Relaxed surfaces of CdZn3O4 (Cm)

Miller indices refer to the conventional cell with roughly a = 16.5 Å, b = 6.6 Å, c = 5.7 Å, beta = 103.4°. A slab's termination, or an adsorbate's site, needn't be the most stable one. Unless it was free, the lattice is the bulk crystal's, which may come from another functional.

A (010) slab (12 Cd, 48 O and 36 Zn atoms), relaxed in r2SCAN+rVV10 with the first 48 atoms held:
96
Lattice="5.7235 0 0 1.8729 16.0448 0 0 0 26.1231" pbc="T T F"
Zn 0.072 0.013 10.507
O 5.9 1.974 10.507
Cd 3.836 2.693 10.507
O 3.758 4.917 10.507
Zn 1.82 5.35 10.507
O 1.7 7.321 10.507
Cd 3.793 7.945 10.507
O 3.778 10.142 10.507
Zn 1.892 10.703 10.507
O 2.004 12.675 10.507
Cd 5.681 13.44 10.507
O 5.733 15.639 10.507
O 6.597 10.02 12.04
O 2.915 15.316 12.034
O 0.878 4.625 12.063
Zn 4.748 10.682 12.142
Zn 2.846 0.033 12.166
Zn 0.95 2.66 12.19
Zn 4.771 5.331 12.173
Zn 6.644 8.055 12.166
Zn 2.846 13.354 12.16
O 2.799 1.997 12.293
O 4.84 7.294 12.298
O 4.676 12.648 12.27
O 5.703 2.12 13.825
Zn 3.817 2.681 13.825
O 3.929 4.652 13.825
Cd 1.883 5.417 13.825
O 1.935 7.616 13.825
Zn 3.87 8.035 13.825
O 3.975 9.997 13.825
Cd 1.91 10.716 13.825
O 1.833 12.94 13.825
Zn 5.618 13.373 13.825
O 5.498 15.343 13.825
Cd 1.868 15.968 13.825
O 2.799 1.997 15.357
O 4.84 7.294 15.352
O 4.676 12.648 15.38
Zn 2.846 0.033 15.484
Zn 0.95 2.66 15.46
Zn 4.771 5.331 15.477
Zn 6.644 8.055 15.484
Zn 4.748 10.682 15.508
Zn 2.846 13.354 15.49
O 0.878 4.625 15.587
O 6.597 10.02 15.61
O 2.915 15.316 15.616
O 5.787 2.041 7.213
O 3.888 4.647 7.23
O 1.925 7.578 7.229
O 4.023 9.989 7.204
O 1.779 12.954 7.247
O 5.467 15.319 7.193
Cd 7.481 15.988 7.227
Cd 1.965 5.478 7.318
Cd 2.124 10.876 7.273
Zn 4.108 2.812 7.427
Zn 3.689 8.172 7.443
Zn 5.722 13.495 7.475
O 2.854 1.998 8.668
O 4.855 7.293 8.684
O 4.618 12.615 8.748
Zn 2.85 0.039 8.808
Zn 1.002 2.626 8.805
Zn 4.767 5.335 8.823
Zn 6.651 8.08 8.82
O 6.648 10.044 8.929
Zn 4.792 10.654 8.863
Zn 2.819 13.39 8.854
O 0.86 4.598 8.954
O 2.913 15.338 8.96
O 5.941 1.927 17.142
O 3.741 4.87 17.122
O 1.666 7.285 17.14
O 3.808 10.121 17.146
O 1.988 12.626 17.113
O 5.709 15.608 17.14
Cd 3.897 2.65 17.179
Zn 1.822 5.324 17.188
Cd 3.737 7.933 17.174
Zn 1.925 10.654 17.191
Cd 5.694 13.421 17.19
Zn 1.911 16.015 17.193
Zn 2.583 0.135 18.547
Zn 4.948 5.463 18.538
Zn 4.993 10.822 18.543
Zn 3.048 13.415 18.524
Zn 1.238 2.791 18.581
Zn 6.361 8.142 18.56
O 0.851 4.589 18.715
O 6.649 9.97 18.706
O 2.843 15.255 18.715
O 2.842 1.931 18.938
O 4.662 12.6 18.934
O 4.767 7.262 18.961

A (010) slab (12 Cd, 48 O and 36 Zn atoms), relaxed in r2SCAN+rVV10:
96
Lattice="5.7235 0 0 1.8729 16.0448 0 0 0 27.6981" pbc="T T F"
O 0.93 0.16 7.382
Zn 1.089 1.989 7.666
O 1.787 3.671 7.726
O 6.875 10.952 7.778
Zn 3.734 14.749 8.142
Zn 2.982 11.087 8.234
O 2.887 13.02 8.52
Zn 6.264 9.345 8.552
Cd 3.632 3.216 8.781
Zn 1.535 5.335 8.794
O 4.194 9.746 8.814
Cd 6.248 12.778 8.797
Zn 7.137 16.027 8.771
O 1.252 7.444 8.854
O 5.546 14.961 8.897
O 5.315 1.946 9.065
Cd 3.468 7.67 9.068
O 3.484 5.418 9.159
O 2.838 15.283 10.177
Zn 2.777 0.032 10.44
O 0.672 4.624 10.438
O 2.63 1.981 10.533
Zn 0.759 2.644 10.512
O 6.549 9.786 10.524
O 4.863 12.432 10.548
Zn 3.104 13.312 10.493
Zn 4.617 5.368 10.741
Zn 4.724 10.47 10.661
Zn 6.538 7.842 10.792
O 4.688 7.316 10.889
O 1.907 12.888 12.002
Cd 7.536 15.917 11.998
Zn 3.699 2.566 12.101
Zn 5.673 13.31 12.098
O 5.435 15.273 12.055
O 5.595 2.057 12.182
Cd 1.821 5.234 12.187
Cd 1.792 10.669 12.223
O 3.837 9.926 12.293
O 3.873 4.53 12.364
O 1.859 7.427 12.379
Zn 3.744 7.978 12.428
O 4.685 12.592 13.644
O 2.707 1.907 13.669
Zn 2.84 13.276 13.736
Zn 4.64 15.987 13.716
Zn 0.872 2.609 13.775
O 2.833 15.235 13.79
O 4.758 7.212 13.908
Zn 4.67 10.631 13.923
Zn 4.765 5.253 13.963
Zn 6.565 7.965 13.983
O 6.505 9.929 14.029
O 0.887 4.569 14.055
O 1.948 12.553 15.334
O 5.658 15.449 15.319
Zn 7.542 16.001 15.27
O 5.763 1.904 15.405
Cd 3.717 2.647 15.475
O 3.669 10.08 15.517
Cd 5.619 13.257 15.511
Zn 1.875 5.287 15.6
O 1.637 7.251 15.643
Zn 1.773 10.589 15.597
O 3.832 4.866 15.696
Cd 3.738 7.895 15.7
O 2.763 15.338 16.809
Zn 4.613 15.864 16.906
Zn 0.926 2.448 17.037
Zn 2.692 13.391 16.957
O 2.751 1.764 17.174
O 1.065 4.41 17.15
Zn 5.029 5.29 17.205
O 6.428 10.003 17.165
Zn 4.558 10.666 17.186
Zn 6.575 8.055 17.258
O 4.47 12.646 17.26
O 4.763 7.26 17.521
O 7.282 13.441 18.539
O 3.39 9.968 18.633
Cd 7.266 15.692 18.63
O 1.748 6.938 18.801
O 5.05 15.467 18.844
O 0.396 1.724 18.884
Cd 2.449 4.755 18.901
Zn 3.339 8.005 18.927
Cd 1.706 11.238 18.917
Zn 5.333 13.358 18.904
Zn 2.466 1.322 19.146
O 4.813 4.997 19.178
Zn 4.907 3.064 19.464
Zn 5.66 6.726 19.556
O 3.077 2.93 19.92
Zn 4.887 10.011 20.032
O 5.585 11.693 19.972
O 4.728 8.183 20.316

A (22-3) slab (21 Cd, 84 O and 63 Zn atoms), relaxed in r2SCAN+rVV10 with the first 72 atoms held:
168
Lattice="8.8922 0 0 1.0123 20.7157 0 0 0 24.6268" pbc="T T F"
O 1.418 1.325 10.498
Zn 3.222 0.529 10.599
O 7.125 0.92 10.551
O 1.33 14.167 10.624
O 4.104 19.292 10.555
Zn 7.3 2.87 10.671
Zn 2.481 5.204 10.727
Zn 5.732 5.735 10.679
Zn 0.911 8.057 10.654
O 7.966 8.772 10.659
Zn 4.92 10.352 10.651
Cd 8.127 10.944 10.653
O 3.09 11.079 10.677
O 6.155 11.916 10.703
Cd 3.353 13.242 10.687
Cd 7.498 15.488 10.66
Zn 1.797 16.103 10.672
O 5.512 16.429 10.651
O 8.98 17.079 10.674
Zn 5.845 18.377 10.678
Zn 9.872 20.71 10.651
O 5.546 3.771 10.771
O 0.734 6.097 10.821
O 3.93 6.514 10.805
O 6.806 6.338 12.209
O 1.947 8.682 12.205
O 5.132 9.087 12.152
Cd 6.055 0.288 12.341
O 4.032 1.213 12.278
Cd 1.308 2.535 12.314
Zn 4.499 3.149 12.326
O 8.215 3.475 12.305
O 2.79 4.125 12.328
Zn 8.547 5.423 12.332
Zn 3.682 7.756 12.305
Zn 6.936 8.291 12.252
Zn 2.123 10.632 12.325
Zn 9.446 13.497 12.333
Zn 4.625 15.819 12.308
O 2.789 16.534 12.312
Zn 8.635 18.114 12.305
Cd 2.949 18.706 12.307
O 6.805 18.841 12.331
O 9.26 11.533 12.425
Zn 6.195 12.966 12.381
O 0.977 19.678 12.356
O 4.449 13.859 12.475
O 7.644 14.276 12.459
O 8.847 16.849 13.805
O 7.746 8.975 13.932
O 1.628 14.1 13.863
Zn 1.758 16.053 13.906
O 5.662 16.443 13.858
Zn 0.005 0.012 14.034
Zn 3.256 0.543 13.987
Zn 7.328 2.865 13.962
O 5.491 3.58 13.966
Zn 2.445 5.16 13.958
Cd 5.651 5.752 13.96
O 0.615 5.888 13.985
O 3.679 6.724 14.01
Cd 0.878 8.05 13.995
Cd 5.022 10.297 13.967
Zn 8.214 10.911 13.98
O 3.037 11.237 13.958
O 6.505 11.887 13.981
Zn 3.37 13.185 13.986
Zn 7.397 15.518 13.958
Zn 5.837 18.394 13.979
O 7.151 0.905 14.129
O 1.454 1.323 14.113
O 4.083 19.295 14.079
O 7.022 0.728 7.339
O 1.628 1.606 7.321
O 5.721 3.769 7.273
O 0.721 6.11 7.268
O 3.959 6.442 7.256
O 1.626 14.033 7.35
Cd 0.142 0.089 7.391
O 7.98 8.968 7.442
O 6.487 11.805 7.439
Cd 1.608 16.114 7.449
O 5.551 16.267 7.368
O 8.647 17.098 7.406
O 3.756 19.382 7.366
O 3.236 11.181 7.498
Cd 5.609 18.362 7.466
Zn 7.091 2.571 7.596
Zn 2.425 5.447 7.576
Zn 5.582 5.59 7.558
Zn 0.618 7.934 7.591
Zn 3.164 13.045 7.615
Zn 7.326 15.767 7.62
Zn 3.078 0.49 7.687
Zn 5.015 10.69 7.664
Zn 8.051 10.817 7.651
O 7.646 14.297 8.822
Zn 1.227 2.578 8.94
Cd 4.428 3.201 8.936
O 9.321 11.555 8.901
Zn 6.195 12.982 8.949
Zn 9.444 13.511 8.88
O 4.432 13.841 8.873
Zn 6.133 0.21 8.985
O 4.323 1.023 9.033
O 8.279 3.248 8.998
O 2.454 4.138 9.047
Cd 8.538 5.399 9.008
O 6.567 6.412 9.009
Cd 3.793 7.76 8.964
Zn 6.971 8.338 8.99
O 1.785 8.646 8.986
O 5.284 9.333 9.013
Zn 2.141 10.573 8.986
Zn 4.593 15.797 8.986
Zn 8.665 18.156 9.042
Zn 2.993 18.679 9.042
O 2.857 16.725 9.117
O 6.889 18.994 9.128
O 1.207 19.479 9.131
O 4.334 1.156 15.534
Zn 4.417 3.107 15.532
O 2.632 3.899 15.454
Zn 1.182 2.599 15.621
O 8.296 3.442 15.571
O 9.245 11.335 15.615
O 4.378 13.579 15.632
O 2.617 16.788 15.55
O 6.753 18.993 15.617
Zn 6.057 0.211 15.66
Zn 8.624 5.365 15.681
O 6.884 6.326 15.704
Zn 6.973 8.287 15.675
Zn 2.168 10.56 15.657
Zn 6.233 12.931 15.655
Cd 9.405 13.503 15.689
O 7.451 14.487 15.664
Cd 4.573 15.733 15.66
Cd 8.752 18.093 15.658
Zn 3.044 18.717 15.683
O 1.333 19.688 15.678
Zn 3.709 7.757 15.769
O 1.958 8.619 15.811
O 5.181 9.067 15.771
Zn 8.008 10.667 16.935
Zn 8.821 0.324 17.005
Zn 5.603 5.727 16.966
Zn 4.986 10.555 16.996
Zn 1.658 15.968 17.032
Zn 5.607 18.277 17.028
Zn 0.698 7.786 17.054
O 6.471 11.698 17.137
Zn 3.185 12.964 17.051
Zn 7.409 15.814 17.1
Cd 3.028 0.555 17.168
Cd 6.953 2.738 17.166
O 5.183 3.885 17.182
O 8.057 8.835 17.194
O 3.223 11.117 17.194
O 7.008 0.641 17.301
O 1.24 1.64 17.322
Cd 2.645 5.131 17.271
O 0.688 5.938 17.258
O 4.061 6.697 17.333
O 1.808 14.149 17.336
O 4.017 19.188 17.294
O 5.691 16.449 17.369
O 8.941 16.819 17.395

A (010) slab (18 Cd, 72 O and 54 Zn atoms), relaxed in r2SCAN+rVV10 with the first 48 atoms held:
144
Lattice="5.7235 0 0 1.8729 16.0448 0 0 0 32.7581" pbc="T T F"
O 5.703 2.12 13.825
Zn 3.817 2.681 13.825
O 3.929 4.652 13.825
Cd 1.883 5.417 13.825
O 1.935 7.616 13.825
Zn 3.87 8.035 13.825
O 3.975 9.997 13.825
Cd 1.91 10.716 13.825
O 1.833 12.94 13.825
Zn 5.618 13.373 13.825
O 5.498 15.343 13.825
Cd 1.868 15.968 13.825
O 2.799 1.997 15.357
O 4.84 7.294 15.352
O 4.676 12.648 15.38
Zn 2.846 0.033 15.484
Zn 0.95 2.66 15.46
Zn 4.771 5.331 15.477
Zn 6.644 8.055 15.484
Zn 4.748 10.682 15.508
Zn 2.846 13.354 15.49
O 0.878 4.625 15.587
O 6.597 10.02 15.61
O 2.915 15.316 15.616
Zn 0.072 0.013 17.142
O 5.9 1.974 17.142
Cd 3.836 2.693 17.142
O 3.758 4.917 17.142
Zn 1.82 5.35 17.142
O 1.7 7.321 17.142
Cd 3.793 7.945 17.142
O 3.778 10.142 17.142
Zn 1.892 10.703 17.142
O 2.004 12.675 17.142
Cd 5.681 13.44 17.142
O 5.733 15.639 17.142
O 0.878 4.625 18.698
O 6.597 10.02 18.675
O 2.915 15.316 18.669
Zn 2.846 0.033 18.801
Zn 0.95 2.66 18.825
Zn 4.771 5.331 18.808
Zn 6.644 8.055 18.801
Zn 4.748 10.682 18.777
Zn 2.846 13.354 18.795
O 2.799 1.997 18.928
O 4.84 7.294 18.933
O 4.676 12.648 18.905
O 5.803 1.997 7.221
O 3.894 4.629 7.23
O 1.923 7.565 7.219
O 4.036 10.004 7.21
O 5.456 15.327 7.196
Cd 7.494 15.936 7.225
Cd 1.976 5.469 7.314
Cd 2.17 10.948 7.287
O 1.77 13.015 7.287
Zn 4.141 2.797 7.432
Zn 3.67 8.193 7.442
Zn 5.689 13.506 7.517
O 2.882 2.014 8.695
O 4.846 7.306 8.675
Zn 2.858 0.058 8.813
Zn 1.024 2.619 8.793
Zn 4.763 5.346 8.812
Zn 6.644 8.092 8.797
O 4.604 12.607 8.783
O 0.85 4.591 8.942
O 6.686 10.058 8.915
Zn 4.825 10.643 8.872
Zn 2.811 13.404 8.914
O 2.926 15.347 8.982
Zn 0.072 0.034 10.513
O 5.933 1.987 10.509
Cd 3.872 2.724 10.527
O 3.747 4.955 10.513
Zn 1.793 5.346 10.498
O 1.674 7.321 10.489
Cd 3.783 7.902 10.519
O 3.814 10.11 10.508
Zn 1.933 10.689 10.508
O 1.984 12.666 10.549
O 5.738 15.636 10.508
Cd 5.664 13.44 10.552
O 6.613 10.015 12.026
O 2.922 15.32 12.032
O 0.872 4.627 12.063
Zn 4.76 10.665 12.144
Zn 2.853 0.039 12.16
Zn 0.96 2.662 12.195
Zn 4.768 5.333 12.178
Zn 6.652 8.052 12.159
Zn 2.843 13.36 12.176
O 2.811 2.003 12.288
O 4.848 7.294 12.306
O 4.662 12.629 12.29
O 3.924 4.641 20.443
O 1.833 12.927 20.443
O 5.711 2.113 20.456
Zn 3.823 2.669 20.466
Cd 1.876 5.404 20.473
O 1.925 7.607 20.454
Zn 3.861 8.026 20.464
O 3.986 9.987 20.455
Cd 1.915 10.7 20.469
Zn 5.622 13.362 20.462
O 5.49 15.332 20.452
Cd 7.585 15.96 20.467
O 2.834 1.997 22.016
O 4.79 7.292 22.017
O 4.7 12.648 22.029
Zn 2.815 0.032 22.082
Zn 0.983 2.651 22.068
Zn 4.762 5.328 22.078
Zn 6.6 8.042 22.08
Zn 4.788 10.681 22.108
Zn 2.867 13.345 22.075
O 0.864 4.613 22.233
O 6.63 10.001 22.267
O 2.889 15.304 22.272
O 3.736 4.87 23.739
O 1.635 7.281 23.749
O 2.011 12.628 23.717
O 0.243 1.926 23.762
Cd 3.93 2.657 23.836
Zn 1.82 5.325 23.823
Cd 3.692 7.95 23.832
O 3.841 10.131 23.76
Zn 1.96 10.661 23.835
Cd 5.728 13.439 23.829
O 5.688 15.621 23.753
Zn 1.889 16.022 23.839
Zn 3.067 13.421 25.13
Zn 2.565 0.141 25.165
Zn 1.252 2.8 25.208
Zn 4.944 5.473 25.151
Zn 6.344 8.153 25.173
Zn 5.022 10.834 25.159
O 0.84 4.59 25.344
O 6.673 9.973 25.34
O 2.83 15.255 25.35
O 2.848 1.931 25.574
O 4.758 7.268 25.59
O 4.678 12.608 25.555

A (22-3) slab (33 Cd, 132 O and 99 Zn atoms), relaxed in r2SCAN+rVV10 with the first 82 atoms held:
264
Lattice="8.8922 0 0 1.0123 20.7157 0 0 0 31.2422" pbc="T T F"
O 9.26 11.533 12.425
Zn 6.195 12.966 12.381
O 0.977 19.678 12.356
O 4.449 13.859 12.475
O 7.644 14.276 12.459
O 8.847 16.849 13.805
O 7.746 8.975 13.932
O 1.628 14.1 13.863
Zn 1.758 16.053 13.906
O 5.662 16.443 13.858
Zn 0.005 0.012 14.034
Zn 3.256 0.543 13.987
Zn 7.328 2.865 13.962
O 5.491 3.58 13.966
Zn 2.445 5.16 13.958
Cd 5.651 5.752 13.96
O 0.615 5.888 13.985
O 3.679 6.724 14.01
Cd 0.878 8.05 13.995
Cd 5.022 10.297 13.967
Zn 8.214 10.911 13.98
O 3.037 11.237 13.958
O 6.505 11.887 13.981
Zn 3.37 13.185 13.986
Zn 7.397 15.518 13.958
Zn 5.837 18.394 13.979
O 7.151 0.905 14.129
O 1.454 1.323 14.113
O 4.083 19.295 14.079
O 4.331 1.147 15.517
O 8.364 3.49 15.512
O 2.657 3.895 15.459
Zn 6.072 0.231 15.64
Zn 1.207 2.564 15.612
Zn 4.461 3.1 15.56
Zn 8.54 5.441 15.632
Zn 6.971 8.305 15.641
Zn 2.15 10.627 15.616
O 9.206 11.342 15.62
Zn 6.159 12.922 15.612
Cd 9.366 13.514 15.614
O 4.329 13.65 15.638
Cd 4.592 15.812 15.648
O 2.569 16.737 15.585
Cd 8.737 18.058 15.621
Zn 3.036 18.673 15.634
O 6.752 18.999 15.612
O 1.327 19.649 15.635
O 6.785 6.341 15.733
Zn 3.72 7.774 15.688
O 7.394 14.486 15.664
O 1.973 8.667 15.783
O 5.169 9.085 15.767
O 6.372 11.657 17.113
O 5.271 3.783 17.239
O 8.045 8.909 17.171
Zn 8.175 10.862 17.214
O 3.186 11.252 17.166
Cd 3.176 0.561 17.268
O 7.032 0.696 17.292
O 1.204 1.533 17.318
Cd 7.294 2.859 17.302
Cd 2.547 5.105 17.275
Zn 5.738 5.72 17.288
O 0.562 6.046 17.266
O 4.03 6.695 17.289
Zn 0.894 7.993 17.293
Zn 4.921 10.326 17.266
Zn 3.362 13.203 17.286
Zn 7.434 15.536 17.342
Zn 1.793 16.067 17.295
Zn 5.865 18.389 17.269
O 4.028 19.104 17.274
Zn 9.874 20.684 17.266
O 1.607 14.103 17.387
O 5.688 16.429 17.437
O 8.883 16.847 17.421
O 2.868 16.671 18.825
O 6.901 19.014 18.82
O 1.194 19.419 18.767
O 8.986 11.545 18.893
Zn 2.998 18.624 18.868
O 1.641 1.612 7.326
O 5.734 3.777 7.282
O 0.708 6.107 7.272
O 3.953 6.445 7.257
O 1.603 14.039 7.347
Cd 0.151 0.099 7.391
O 7.021 0.716 7.351
O 7.959 8.97 7.448
O 6.474 11.821 7.433
O 5.539 16.261 7.36
O 8.641 17.11 7.402
O 3.75 19.388 7.384
O 3.215 11.168 7.497
Cd 1.599 16.121 7.452
Cd 5.596 18.357 7.469
Zn 7.085 2.559 7.607
Zn 2.417 5.457 7.589
Zn 5.573 5.596 7.577
Zn 0.59 7.928 7.604
Zn 3.128 13.032 7.614
Zn 7.318 15.784 7.628
Zn 3.081 0.491 7.723
Zn 5.002 10.709 7.681
Zn 8.028 10.819 7.658
O 7.633 14.324 8.844
Zn 1.235 2.583 8.945
Cd 4.42 3.197 8.923
Cd 3.783 7.799 8.935
O 9.301 11.56 8.903
Zn 6.18 13.012 8.931
Zn 9.421 13.516 8.875
O 4.397 13.828 8.872
Zn 6.132 0.19 8.994
O 8.277 3.224 9.014
Cd 8.509 5.376 8.993
O 6.556 6.418 9.03
Zn 6.953 8.346 9.001
O 1.756 8.635 9.003
O 5.279 9.362 9.039
Zn 2.112 10.56 8.979
Zn 4.568 15.78 8.965
Zn 8.66 18.173 9.034
O 4.331 1.02 9.062
O 2.457 4.146 9.057
O 2.848 16.729 9.123
Zn 2.99 18.685 9.062
O 6.87 18.976 9.141
O 1.205 19.488 9.131
O 1.451 1.314 10.487
O 7.128 0.895 10.56
O 1.322 14.166 10.617
O 5.49 16.39 10.633
O 4.104 19.296 10.579
Zn 8.876 0.002 10.655
Zn 3.255 0.529 10.654
Zn 7.288 2.849 10.689
Zn 2.487 5.223 10.737
Zn 5.716 5.743 10.711
Zn 0.889 8.029 10.682
O 7.963 8.791 10.658
Zn 4.917 10.377 10.691
Cd 8.121 10.966 10.673
O 3.073 11.065 10.661
O 6.151 11.951 10.677
Cd 3.345 13.231 10.709
Cd 7.505 15.514 10.697
Zn 1.792 16.096 10.679
O 8.993 17.101 10.665
Zn 5.822 18.336 10.689
O 5.545 3.774 10.755
O 0.718 6.068 10.803
O 3.924 6.547 10.769
O 6.811 6.344 12.22
Zn 6.942 8.295 12.247
O 1.946 8.677 12.204
O 5.134 9.087 12.156
Cd 6.062 0.27 12.347
O 4.052 1.224 12.304
Cd 1.314 2.534 12.3
Zn 4.509 3.162 12.315
O 8.215 3.469 12.303
O 2.797 4.131 12.326
Zn 8.548 5.419 12.328
Zn 3.682 7.753 12.294
Zn 2.123 10.628 12.319
Zn 9.45 13.498 12.326
Zn 4.624 15.816 12.306
O 2.787 16.526 12.313
Zn 8.638 18.115 12.302
Cd 2.941 18.698 12.32
O 6.8 18.821 12.323
Zn 8.573 5.427 18.929
O 6.735 6.144 18.92
Zn 3.688 7.722 18.93
Cd 6.898 8.316 18.929
O 1.854 8.441 18.945
Cd 6.264 12.875 18.927
Zn 9.443 13.478 18.924
O 4.269 13.8 18.923
O 7.746 14.467 18.943
Zn 4.604 15.747 18.945
Zn 8.637 18.087 18.933
Zn 6.079 0.246 18.951
O 4.332 1.162 19.022
Zn 1.254 2.584 19.004
Zn 4.508 3.127 18.966
O 4.92 9.29 18.965
Cd 2.111 10.605 18.952
O 8.393 3.465 19.091
O 2.703 3.899 19.078
O 5.574 3.719 20.507
Zn 5.696 5.676 20.505
O 0.704 6.031 20.49
O 3.907 6.502 20.46
Cd 1.702 16.084 20.543
O 3.8 19.316 20.547
Zn 3.288 0.532 20.555
O 6.966 0.819 20.605
O 1.584 1.507 20.601
Zn 7.303 2.769 20.578
Zn 2.466 5.155 20.562
Zn 0.866 7.98 20.572
Zn 4.955 10.357 20.614
Zn 8.203 10.889 20.598
Zn 3.369 13.178 20.561
O 1.542 13.91 20.555
Zn 7.405 15.526 20.563
O 5.555 16.183 20.596
Cd 5.808 18.35 20.576
Cd 1.096 20.642 20.556
O 8.027 8.93 20.693
O 3.194 11.217 20.747
O 6.398 11.672 20.733
O 8.642 17.082 20.652
O 9.278 11.498 22.148
Zn 9.359 13.45 22.127
O 7.578 14.249 22.054
O 4.285 0.949 22.22
O 8.315 3.169 22.231
O 6.564 6.409 22.154
O 1.775 8.596 22.219
Zn 6.125 12.954 22.234
O 4.33 13.762 22.177
Zn 6.087 0.154 22.295
Zn 1.288 2.556 22.267
Cd 4.446 3.115 22.326
O 2.502 4.113 22.271
Cd 8.501 5.323 22.289
Cd 3.791 7.745 22.31
Zn 6.977 8.34 22.29
O 5.275 9.325 22.272
Zn 2.095 10.528 22.274
Zn 4.659 15.681 22.295
O 2.93 16.662 22.294
Zn 3.014 18.624 22.284
Zn 8.65 18.117 22.405
O 6.877 18.931 22.409
O 1.23 19.419 22.375
Zn 3.044 0.281 23.534
Zn 0.028 0.188 23.607
Zn 5.6 5.592 23.633
Zn 0.633 7.885 23.636
Zn 4.878 10.676 23.6
Zn 1.652 16.068 23.563
Zn 7.121 2.57 23.658
Zn 2.455 5.438 23.71
Zn 5.619 18.106 23.659
O 7.151 0.724 23.82
O 1.517 1.324 23.752
Cd 7.968 10.891 23.778
Cd 2.985 13.057 23.773
O 1.232 14.227 23.778
O 4.096 19.166 23.806
O 5.762 3.775 23.949
O 7.944 8.809 23.906
O 3.061 10.961 23.908
O 6.188 11.99 23.931
Cd 7.59 15.475 23.876
O 5.622 16.258 23.864
O 0.733 6.059 23.985
O 3.991 6.435 24.016
O 9.009 17.04 23.954
